Relaxed surfaces of Ti4PdTe8 (P-3m1)

Miller indices refer to the conventional cell with roughly a = 7.7 Å, c = 6.6 Å. A slab's termination, or an adsorbate's site, needn't be the most stable one. Unless it was free, the lattice is the bulk crystal's, which may come from another functional.

A (0001) slab with O added as an adsorbate (1 O, 4 Pd, 32 Te and 16 Ti atoms), relaxed in RPBE with the first 27 atoms held:
53
Lattice="7.7416 0 0 0 13.4089 0 0 0 28.4363" pbc="T T F"
Pd 0 0.035 6.745
Te 0 2.483 7.697
Te 2.082 12.154 7.699
Te 5.659 12.154 7.699
Te 3.871 2.267 7.816
Te 1.974 5.658 7.838
Te 5.768 5.658 7.838
Te 0 8.912 7.841
Te 3.871 8.851 7.83
Ti 0 13.408 9.387
Ti 1.927 3.414 9.505
Ti 5.815 3.414 9.505
Ti 0 6.674 9.548
Ti 1.967 10.024 9.53
Ti 5.774 10.024 9.53
Ti 3.871 13.401 9.486
Ti 3.871 6.701 9.661
Te 1.902 1.101 11.127
Te 5.84 1.101 11.127
Te 0 11.226 11.147
Te 0 4.455 11.237
Te 3.871 11.196 11.202
Te 3.871 4.393 11.27
Te 1.876 7.861 11.288
Te 5.866 7.861 11.288
Pd 3.871 6.692 12.853
Pd 0 0.013 13.083
Te 2.144 12.319 14.399
Te 2.062 5.576 14.834
Te 5.848 5.568 14.81
Te 3.984 8.942 14.809
Te 0.139 8.993 14.782
Te 0.118 2.132 14.883
Te 3.944 2.107 14.903
Te 5.929 12.337 15.033
Ti 0.057 6.694 16.425
Ti 5.947 9.978 16.418
Ti 2.075 10.241 16.365
Ti 5.895 3.243 16.521
Ti 2.04 3.273 16.522
Ti 3.952 6.711 16.564
Ti 0.452 13.118 16.657
Ti 3.649 13.159 16.689
O 2.046 11.916 17.236
Te 5.931 1.062 18.155
Te 0.076 4.508 18.154
Te 1.886 8.092 18.155
Te 3.984 4.298 18.284
Te 6.042 7.834 18.256
Te 2.002 1.277 18.429
Te 4.509 11.21 18.582
Te 7.327 11.235 18.606
Pd 3.861 6.737 19.233

A (0001) slab with O added as an adsorbate (1 O, 4 Pd, 32 Te and 16 Ti atoms), relaxed in RPBE with the first 27 atoms held:
53
Lattice="7.7416 0 0 0 13.4089 0 0 0 28.4363" pbc="T T F"
Pd 0 0.035 6.745
Te 0 2.483 7.697
Te 2.082 12.154 7.699
Te 5.659 12.154 7.699
Te 3.871 2.267 7.816
Te 1.974 5.658 7.838
Te 5.768 5.658 7.838
Te 0 8.912 7.841
Te 3.871 8.851 7.83
Ti 0 13.408 9.387
Ti 1.927 3.414 9.505
Ti 5.815 3.414 9.505
Ti 0 6.674 9.548
Ti 1.967 10.024 9.53
Ti 5.774 10.024 9.53
Ti 3.871 13.401 9.486
Ti 3.871 6.701 9.661
Te 1.902 1.101 11.127
Te 5.84 1.101 11.127
Te 0 11.226 11.147
Te 0 4.455 11.237
Te 3.871 11.196 11.202
Te 3.871 4.393 11.27
Te 1.876 7.861 11.288
Te 5.866 7.861 11.288
Pd 3.871 6.692 12.853
Pd 0 0.013 13.083
Te 3.869 2.19 14.569
Te 7.74 2.271 14.648
Te 1.998 12.22 14.555
Te 5.745 12.22 14.555
Te 0 8.95 14.709
Te 3.87 8.909 14.724
Te 1.891 5.585 15.072
Te 5.849 5.584 15.074
Ti 3.87 13.33 16.249
Ti 0 13.379 16.203
Ti 2.067 3.06 16.412
Ti 5.675 3.057 16.413
Ti 1.889 10.111 16.357
Ti 5.852 10.113 16.356
Ti 3.871 6.832 16.496
Ti 7.74 6.958 16.837
O 7.74 5.644 17.979
Te 1.915 0.869 18.085
Te 5.828 0.869 18.087
Te 0 11.256 18.063
Te 3.871 11.299 18.067
Te 7.738 3.629 18.294
Te 3.867 3.997 18.317
Te 1.926 8.236 18.374
Te 5.816 8.237 18.375
Pd 3.872 6.521 19.001

A (0001) slab with O added as an adsorbate (1 O, 4 Pd, 32 Te and 16 Ti atoms), relaxed in RPBE with the first 27 atoms held:
53
Lattice="7.7416 0 0 0 13.4089 0 0 0 28.4363" pbc="T T F"
Pd 0 0.035 6.745
Te 0 2.483 7.697
Te 2.082 12.154 7.699
Te 5.659 12.154 7.699
Te 3.871 2.267 7.816
Te 1.974 5.658 7.838
Te 5.768 5.658 7.838
Te 0 8.912 7.841
Te 3.871 8.851 7.83
Ti 0 13.408 9.387
Ti 1.927 3.414 9.505
Ti 5.815 3.414 9.505
Ti 0 6.674 9.548
Ti 1.967 10.024 9.53
Ti 5.774 10.024 9.53
Ti 3.871 13.401 9.486
Ti 3.871 6.701 9.661
Te 1.902 1.101 11.127
Te 5.84 1.101 11.127
Te 0 11.226 11.147
Te 0 4.455 11.237
Te 3.871 11.196 11.202
Te 3.871 4.393 11.27
Te 1.876 7.861 11.288
Te 5.866 7.861 11.288
Pd 3.871 6.692 12.853
Pd 0 0.013 13.083
Te 3.982 2.051 14.473
Te 1.692 5.532 14.616
Te 0.038 8.995 14.616
Te 2.041 12.181 14.57
Te 5.782 12.184 14.58
Te 7.67 2.304 14.714
Te 5.762 5.589 14.834
Te 3.905 8.708 14.919
Ti 2.236 3.103 16.174
Ti 0.043 13.379 16.193
Ti 3.961 13.343 16.329
Ti 0.007 6.979 16.404
Ti 1.984 10.124 16.356
Ti 5.925 10.068 16.38
Ti 3.58 6.153 16.475
Ti 5.405 3.398 16.627
O 3.61 4.212 16.868
Te 7.729 4.505 17.836
Te 5.89 0.954 18.026
Te 1.981 1.074 17.983
Te 3.916 11.15 18.079
Te 0.091 11.254 18.072
Te 1.997 7.84 18.177
Te 6.149 8.084 18.307
Pd 4.17 6.462 18.92
Te 5.401 4.205 19.496

A (0001) slab with O added as an adsorbate (1 O, 4 Pd, 32 Te and 16 Ti atoms), relaxed in RPBE with the first 27 atoms held:
53
Lattice="7.7416 0 0 0 13.4089 0 0 0 28.4363" pbc="T T F"
Pd 0 0.035 6.745
Te 0 2.483 7.697
Te 2.082 12.154 7.699
Te 5.659 12.154 7.699
Te 3.871 2.267 7.816
Te 1.974 5.658 7.838
Te 5.768 5.658 7.838
Te 0 8.912 7.841
Te 3.871 8.851 7.83
Ti 0 13.408 9.387
Ti 1.927 3.414 9.505
Ti 5.815 3.414 9.505
Ti 0 6.674 9.548
Ti 1.967 10.024 9.53
Ti 5.774 10.024 9.53
Ti 3.871 13.401 9.486
Ti 3.871 6.701 9.661
Te 1.902 1.101 11.127
Te 5.84 1.101 11.127
Te 0 11.226 11.147
Te 0 4.455 11.237
Te 3.871 11.196 11.202
Te 3.871 4.393 11.27
Te 1.876 7.861 11.288
Te 5.866 7.861 11.288
Pd 3.871 6.692 12.853
Pd 0 0.013 13.083
Te 0 2.312 14.687
Te 0 8.935 14.688
Te 1.979 12.275 14.717
Te 5.763 12.275 14.717
Te 1.969 5.595 14.761
Te 5.773 5.595 14.761
Te 3.871 8.869 14.772
Te 3.871 2.17 14.886
Ti 0 13.377 16.293
Ti 1.893 3.384 16.444
Ti 5.848 3.384 16.444
Ti 0 6.735 16.367
Ti 1.898 10.067 16.399
Ti 5.844 10.067 16.399
Ti 3.871 6.687 16.522
Ti 3.871 13.319 16.62
O 3.871 0.707 18.13
Te 0 4.593 18.141
Te 3.871 10.939 18.145
Te 0 11.192 18.113
Te 3.871 4.227 18.225
Te 1.769 7.909 18.209
Te 5.972 7.909 18.209
Te 1.416 1.278 18.353
Te 6.326 1.278 18.353
Pd 3.871 6.673 19.181

A (0001) slab with O added as an adsorbate (1 O, 4 Pd, 32 Te and 16 Ti atoms), relaxed in RPBE with the first 27 atoms held:
53
Lattice="7.7416 0 0 0 13.4089 0 0 0 28.4363" pbc="T T F"
Pd 0 0.035 6.745
Te 0 2.483 7.697
Te 2.082 12.154 7.699
Te 5.659 12.154 7.699
Te 3.871 2.267 7.816
Te 1.974 5.658 7.838
Te 5.768 5.658 7.838
Te 0 8.912 7.841
Te 3.871 8.851 7.83
Ti 0 13.408 9.387
Ti 1.927 3.414 9.505
Ti 5.815 3.414 9.505
Ti 0 6.674 9.548
Ti 1.967 10.024 9.53
Ti 5.774 10.024 9.53
Ti 3.871 13.401 9.486
Ti 3.871 6.701 9.661
Te 1.902 1.101 11.127
Te 5.84 1.101 11.127
Te 0 11.226 11.147
Te 0 4.455 11.237
Te 3.871 11.196 11.202
Te 3.871 4.393 11.27
Te 1.876 7.861 11.288
Te 5.866 7.861 11.288
Pd 3.871 6.692 12.853
Pd 0 0.013 13.083
Te 1.799 5.506 14.321
Te 7.643 2.295 14.743
Te 1.941 12.171 14.663
Te 5.719 12.17 14.673
Te 3.692 2.234 14.787
Te 7.731 8.775 14.845
Te 3.843 8.748 14.939
Te 5.682 5.577 15.034
Ti 7.688 13.382 16.254
Ti 3.772 13.386 16.39
Ti 5.632 3.173 16.486
Ti 3.441 6.43 16.519
Ti 1.872 10.006 16.476
Ti 5.879 9.989 16.485
Ti 1.829 3.592 16.557
Ti 0.209 6.478 16.629
O 1.801 5.504 17.095
Te 5.777 0.871 18.116
Te 1.822 1.06 18.061
Te 3.877 11.157 18.102
Te 7.702 11.258 18.149
Te 7.385 4.164 18.337
Te 6.095 7.879 18.317
Te 3.883 3.966 18.515
Te 1.829 8.169 18.5
Pd 3.932 6.596 19.007

A (0001) slab (4 Pd, 32 Te and 16 Ti atoms), relaxed in RPBE with the first 27 atoms held:
52
Lattice="7.7416 0 0 0 13.4089 0 0 0 28.4363" pbc="T T F"
Pd 0 0.035 6.745
Te 0 2.483 7.697
Te 2.082 12.154 7.699
Te 5.659 12.154 7.699
Te 3.871 2.267 7.816
Te 1.974 5.658 7.838
Te 5.768 5.658 7.838
Te 0 8.912 7.841
Te 3.871 8.851 7.83
Ti 0 13.408 9.387
Ti 1.927 3.414 9.505
Ti 5.815 3.414 9.505
Ti 0 6.674 9.548
Ti 1.967 10.024 9.53
Ti 5.774 10.024 9.53
Ti 3.871 13.401 9.486
Ti 3.871 6.701 9.661
Te 1.902 1.101 11.127
Te 5.84 1.101 11.127
Te 0 11.226 11.147
Te 0 4.455 11.237
Te 3.871 11.196 11.202
Te 3.871 4.393 11.27
Te 1.876 7.861 11.288
Te 5.866 7.861 11.288
Pd 3.871 6.692 12.853
Pd 0 0.013 13.083
Te 3.875 2.248 14.698
Te 0.005 2.31 14.667
Te 0.007 8.925 14.736
Te 2 12.254 14.653
Te 5.754 12.254 14.653
Te 1.979 5.604 14.809
Te 5.776 5.608 14.805
Te 3.877 8.889 14.797
Ti 0.007 0.014 16.276
Ti 3.879 0.029 16.391
Ti 1.954 3.288 16.433
Ti 5.798 3.299 16.425
Ti 0.011 6.704 16.441
Ti 1.905 10.093 16.412
Ti 5.846 10.09 16.411
Ti 3.878 6.712 16.552
Te 1.9 1.047 18.099
Te 5.854 1.049 18.097
Te 0.005 4.438 18.116
Te 3.878 11.206 18.101
Te 0.006 11.267 18.109
Te 3.877 4.218 18.24
Te 1.791 7.962 18.234
Te 5.96 7.958 18.231
Pd 3.873 6.669 19.185
